Relaxed structures: BaSc2O4

In BaSc2O4, one Sc atom in 8 was replaced by Lu or Pb. All runs used one cell of 28 atoms, in which the atoms and the lattice relaxed.

BaSc2O4 (I41/amd), relaxed in r2SCAN:
{"group": "I4_1/amd", "origin": 2, "cell": {"a": 6.678, "c": 9.44}, "sites": [["Ba", "4b", 0, 0.25, 0.375], ["O", "16h", 0, 0.0473, 0.7736], ["Sc", "8c", 0, 0, 0]]}

BaSc2O4 (I41/amd), relaxed in r2SCAN+rVV10:
{"group": "I4_1/amd", "origin": 2, "cell": {"a": 6.659, "c": 9.412}, "sites": [["Ba", "4b", 0, 0.25, 0.375], ["O", "16h", 0, 0.0472, 0.7735], ["Sc", "8c", 0, 0, 0]]}

BaSc2O4 (I41/amd), relaxed in LC-ωPBE:
{"group": "I4_1/amd", "origin": 2, "cell": {"a": 6.665, "c": 9.416}, "sites": [["Ba", "4b", 0, 0.25, 0.375], ["O", "16h", 0, 0.0474, 0.7735], ["Sc", "8c", 0, 0, 0]]}

Lu substituting for Sc in BaSc2O4 (I41/amd), 1 in 8, relaxed in r2SCAN:
{"group": "P2/m", "cell": {"a": 6.736, "b": 6.682, "c": 9.478, "beta": 90.62}, "sites": [["Ba", "2m", 0.2506, 0, 0.8765], ["Ba", "2n", 0.248, 0.5, 0.6279], ["Lu", "1c", 0, 0, 0.5], ["O", "2m", 0.0536, 0, 0.2656], ["O", "2m", 0.4561, 0, 0.2732], ["O", "2n", 0.051, 0.5, 0.2259], ["O", "2n", 0.4557, 0.5, 0.224], ["O", "4o", 0.2506, 0.2984, 0.0225], ["O", "4o", 0.2578, 0.2079, 0.4739], ["Sc", "1b", 0, 0.5, 0], ["Sc", "1e", 0.5, 0.5, 0], ["Sc", "1g", 0.5, 0, 0.5], ["Sc", "4o", 0.2544, 0.2509, 0.2476]]}

Lu substituting for Sc in BaSc2O4 (I41/amd), 1 in 8, relaxed in PBEsol:
{"group": "P2/m", "cell": {"a": 6.694, "b": 6.642, "c": 9.419, "beta": 90.62}, "sites": [["Ba", "2m", 0.2503, 0, 0.8764], ["Ba", "2n", 0.2477, 0.5, 0.6279], ["Lu", "1c", 0, 0, 0.5], ["O", "2m", 0.0535, 0, 0.2652], ["O", "2m", 0.4567, 0, 0.273], ["O", "2n", 0.0509, 0.5, 0.2262], ["O", "2n", 0.4563, 0.5, 0.2242], ["O", "4o", 0.2505, 0.298, 0.0224], ["O", "4o", 0.2579, 0.2084, 0.4741], ["Sc", "1b", 0, 0.5, 0], ["Sc", "1e", 0.5, 0.5, 0], ["Sc", "1g", 0.5, 0, 0.5], ["Sc", "4o", 0.2546, 0.2509, 0.2475]]}

Lu substituting for Sc in BaSc2O4 (I41/amd), 1 in 8, relaxed in r2SCAN+rVV10:
{"group": "P2/m", "cell": {"a": 6.716, "b": 6.661, "c": 9.452, "beta": 90.64}, "sites": [["Ba", "2m", 0.2506, 0, 0.8764], ["Ba", "2n", 0.2477, 0.5, 0.628], ["Lu", "1c", 0, 0, 0.5], ["O", "2m", 0.0535, 0, 0.2656], ["O", "2m", 0.4563, 0, 0.2732], ["O", "2n", 0.051, 0.5, 0.2259], ["O", "2n", 0.4559, 0.5, 0.2241], ["O", "4o", 0.2506, 0.2982, 0.0225], ["O", "4o", 0.2578, 0.2081, 0.4739], ["Sc", "1b", 0, 0.5, 0], ["Sc", "1e", 0.5, 0.5, 0], ["Sc", "1g", 0.5, 0, 0.5], ["Sc", "4o", 0.2545, 0.2509, 0.2476]]}

Lu substituting for Sc in BaSc2O4 (I41/amd), 1 in 8, relaxed in HSE06:
{"group": "P2/m", "cell": {"a": 6.729, "b": 6.673, "c": 9.464, "beta": 90.65}, "sites": [["Ba", "2m", 0.2503, 0, 0.8766], ["Ba", "2n", 0.248, 0.5, 0.6279], ["Lu", "1c", 0, 0, 0.5], ["O", "2m", 0.054, 0, 0.2647], ["O", "2m", 0.4568, 0, 0.2729], ["O", "2n", 0.0509, 0.5, 0.226], ["O", "2n", 0.4563, 0.5, 0.224], ["O", "4o", 0.2507, 0.2981, 0.0223], ["O", "4o", 0.2585, 0.2085, 0.4738], ["Sc", "1b", 0, 0.5, 0], ["Sc", "1e", 0.5, 0.5, 0], ["Sc", "1g", 0.5, 0, 0.5], ["Sc", "4o", 0.2548, 0.2509, 0.2474]]}

Lu substituting for Sc in BaSc2O4 (I41/amd), 1 in 8, relaxed in LC-ωPBE:
{"group": "P2/m", "cell": {"a": 6.726, "b": 6.67, "c": 9.461, "beta": 90.65}, "sites": [["Ba", "2m", 0.2503, 0, 0.8767], ["Ba", "2n", 0.2479, 0.5, 0.628], ["Lu", "1c", 0, 0, 0.5], ["O", "2m", 0.0543, 0, 0.2648], ["O", "2m", 0.4566, 0, 0.273], ["O", "2n", 0.0512, 0.5, 0.2259], ["O", "2n", 0.456, 0.5, 0.2238], ["O", "4o", 0.2507, 0.2985, 0.0224], ["O", "4o", 0.2586, 0.2083, 0.4736], ["Sc", "1b", 0, 0.5, 0], ["Sc", "1e", 0.5, 0.5, 0], ["Sc", "1g", 0.5, 0, 0.5], ["Sc", "4o", 0.2548, 0.2509, 0.2474]]}

Pb substituting for Sc in BaSc2O4 (I41/amd), 1 in 8, spin-polarized, relaxed in r2SCAN:
{"group": "P2/m", "cell": {"a": 6.81, "b": 6.66, "c": 9.558, "beta": 92.13}, "sites": [["Ba", "2m", 0.2493, 0, 0.8754], ["Ba", "2n", 0.2373, 0.5, 0.6309], ["O", "2m", 0.0697, 0, 0.2495], ["O", "2m", 0.4646, 0, 0.2743], ["O", "2n", 0.0584, 0.5, 0.2234], ["O", "2n", 0.4647, 0.5, 0.2212], ["O", "4o", 0.2523, 0.2989, 0.0209], ["O", "4o", 0.2703, 0.2163, 0.4692], ["Pb", "1c", 0, 0, 0.5], ["Sc", "1b", 0, 0.5, 0], ["Sc", "1e", 0.5, 0.5, 0], ["Sc", "1g", 0.5, 0, 0.5], ["Sc", "4o", 0.2628, 0.2515, 0.243]]}

Pb substituting for Sc in BaSc2O4 (I41/amd), 1 in 8, spin-polarized, relaxed in PBEsol:
{"group": "P2/m", "cell": {"a": 6.771, "b": 6.621, "c": 9.494, "beta": 92.12}, "sites": [["Ba", "2m", 0.2496, 0, 0.8755], ["Ba", "2n", 0.2375, 0.5, 0.6311], ["O", "2m", 0.069, 0, 0.2489], ["O", "2m", 0.4646, 0, 0.2739], ["O", "2n", 0.0581, 0.5, 0.2237], ["O", "2n", 0.4648, 0.5, 0.2214], ["O", "4o", 0.2523, 0.2988, 0.0206], ["O", "4o", 0.2709, 0.2173, 0.4696], ["Pb", "1c", 0, 0, 0.5], ["Sc", "1b", 0, 0.5, 0], ["Sc", "1e", 0.5, 0.5, 0], ["Sc", "1g", 0.5, 0, 0.5], ["Sc", "4o", 0.2627, 0.2515, 0.243]]}

Pb substituting for Sc in BaSc2O4 (I41/amd), 1 in 8, spin-polarized, relaxed in r2SCAN+rVV10:
{"group": "P2/m", "cell": {"a": 6.791, "b": 6.636, "c": 9.531, "beta": 92.21}, "sites": [["Ba", "2m", 0.2497, 0, 0.875], ["Ba", "2n", 0.2363, 0.5, 0.631], ["O", "2m", 0.0695, 0, 0.2497], ["O", "2m", 0.4647, 0, 0.2745], ["O", "2n", 0.0587, 0.5, 0.2234], ["O", "2n", 0.4652, 0.5, 0.2214], ["O", "4o", 0.2524, 0.2987, 0.0208], ["O", "4o", 0.2702, 0.2167, 0.4692], ["Pb", "1c", 0, 0, 0.5], ["Sc", "1b", 0, 0.5, 0], ["Sc", "1e", 0.5, 0.5, 0], ["Sc", "1g", 0.5, 0, 0.5], ["Sc", "4o", 0.263, 0.2515, 0.2432]]}
